Relaxed structures: Pm-3m CoGa(110) on P-3m1 MgI2(0001)

5 cells of CoGa(110) on 4 of MgI2(0001), with [1-10] along [11-20]; the film is strained by +3.6% and +1.5% in the plane and −1.5% along its normal. The learned potential PET-MAD placed the film on the substrate, for up to three pairs of terminations. DFT then relaxed up to 6 Å on each side of the interface, with the rest of the substrate held and the rest of the film rigid, and the same atoms of each slab alone.

The interface (30 Co, 30 Ga, 24 I and 12 Mg atoms), relaxed in r2SCAN+rVV10:
96
Lattice="4.1553 0 0 0 14.3945 0 0 0 44.8" pbc="T T F"
I 2.075 1.196 7.134
I 4.152 4.794 7.134
I 2.075 8.393 7.134
I 4.152 11.992 7.134
Mg 2.073 3.593 8.788
Mg 4.15 7.192 8.788
Mg 2.073 10.79 8.788
Mg 4.15 14.389 8.788
I 4.151 2.395 10.449
I 2.073 5.993 10.449
I 4.151 9.592 10.449
I 2.073 13.191 10.449
I 2.078 1.2 13.969
I 0 4.798 13.969
I 2.078 8.397 13.969
I 0 11.995 13.969
Mg 0 0 15.635
Mg 2.078 3.599 15.635
Mg 0 7.197 15.635
Mg 2.078 10.796 15.635
I 0 2.399 17.3
I 2.078 5.998 17.3
I 0 9.596 17.3
I 2.078 13.195 17.3
I 0.003 11.985 20.749
I 2.082 1.205 20.768
I 0.004 4.778 20.794
I 2.082 8.389 20.768
Mg 0.004 7.202 22.434
Mg 2.081 10.789 22.419
Mg 0.004 14.389 22.415
Mg 2.083 3.576 22.463
I 0.006 2.366 24.142
I 2.082 5.999 24.082
I 0.004 9.612 24.11
I 2.081 13.189 24.061
Ga 2.113 0.371 27.573
Ga 2.113 3.278 27.585
Ga 2.113 6.138 27.584
Ga 2.113 8.996 27.585
Ga 2.113 11.887 27.573
Co 0.035 1.821 27.771
Co 0.035 4.708 27.808
Co 0.035 7.565 27.809
Co 0.035 10.447 27.782
Co 0.035 13.327 27.788
Ga 0.036 0.377 29.66
Co 2.114 1.819 29.69
Ga 0.036 3.253 29.668
Co 2.114 4.695 29.713
Ga 0.036 6.135 29.687
Co 2.114 7.574 29.714
Ga 0.036 9.014 29.674
Co 2.114 10.448 29.698
Ga 0.036 11.891 29.665
Co 2.114 13.33 29.7
Ga 2.114 0.376 31.637
Co 0.037 1.813 31.65
Ga 2.114 3.252 31.642
Ga 2.114 6.134 31.648
Ga 2.114 9.015 31.645
Ga 2.114 11.893 31.639
Co 0.037 4.69 31.658
Co 0.037 7.577 31.66
Co 0.037 10.455 31.653
Co 0.037 13.333 31.652
Ga 0.037 0.376 33.63
Co 2.115 1.815 33.613
Ga 0.037 3.255 33.63
Co 2.115 4.694 33.613
Ga 0.037 6.134 33.63
Co 2.115 7.573 33.613
Ga 0.037 9.013 33.63
Co 2.115 10.452 33.613
Ga 0.037 11.892 33.63
Co 2.115 13.331 33.613
Ga 2.112 0.377 35.594
Co 0.034 1.815 35.559
Ga 2.112 3.255 35.594
Co 0.034 4.693 35.559
Ga 2.112 6.134 35.594
Co 0.034 7.572 35.559
Ga 2.112 9.013 35.594
Co 0.034 10.451 35.559
Ga 2.112 11.892 35.594
Co 0.034 13.33 35.559
Co 2.11 1.815 37.458
Co 2.11 4.694 37.458
Co 2.11 7.573 37.458
Co 2.11 10.451 37.458
Co 2.11 13.33 37.458
Ga 0.034 0.375 37.7
Ga 0.034 3.254 37.7
Ga 0.034 6.133 37.7
Ga 0.034 9.012 37.7
Ga 0.034 11.891 37.7

The strained slab of Pm-3m CoGa(110) alone (30 Co and 30 Ga atoms), relaxed in r2SCAN+rVV10:
60
Lattice="4.1553 0 0 0 14.3945 0 0 0 24" pbc="T T F"
Ga 2.114 0.376 6.923
Ga 2.114 3.255 6.923
Ga 2.114 6.134 6.923
Ga 2.114 9.013 6.923
Ga 2.114 11.892 6.923
Co 0.036 1.816 7.16
Co 0.036 4.694 7.16
Co 0.036 7.573 7.16
Co 0.036 10.452 7.16
Co 0.036 13.331 7.16
Ga 0.038 0.376 9.034
Ga 0.038 3.255 9.035
Ga 0.038 6.134 9.035
Ga 0.038 9.013 9.035
Ga 0.038 11.892 9.035
Co 2.115 1.815 9.064
Co 2.115 4.694 9.064
Co 2.115 7.573 9.064
Co 2.115 10.452 9.064
Co 2.115 13.331 9.064
Ga 2.116 0.376 11.002
Co 0.039 1.816 11.018
Ga 2.116 3.255 11.002
Co 0.039 4.694 11.018
Ga 2.116 6.134 11.002
Co 0.039 7.573 11.018
Ga 2.116 9.013 11.002
Co 0.039 10.452 11.018
Ga 2.116 11.892 11.002
Co 0.039 13.331 11.018
Ga 0.04 0.376 12.989
Co 2.118 1.815 12.972
Ga 0.04 3.255 12.989
Co 2.118 4.694 12.972
Ga 0.04 6.134 12.989
Co 2.118 7.573 12.972
Ga 0.04 9.013 12.989
Co 2.118 10.452 12.972
Ga 0.04 11.892 12.989
Co 2.118 13.331 12.972
Co 0.037 1.814 14.918
Co 0.037 4.693 14.918
Co 0.037 7.572 14.918
Co 0.037 10.451 14.918
Co 0.037 13.33 14.918
Ga 2.115 0.376 14.954
Ga 2.115 3.255 14.954
Ga 2.115 6.134 14.954
Ga 2.115 9.013 14.954
Ga 2.115 11.892 14.954
Co 2.113 1.815 16.818
Co 2.113 4.694 16.818
Co 2.113 7.572 16.818
Co 2.113 10.451 16.818
Co 2.113 13.33 16.818
Ga 0.037 0.375 17.06
Ga 0.037 3.254 17.06
Ga 0.037 6.133 17.06
Ga 0.037 9.012 17.06
Ga 0.037 11.891 17.06
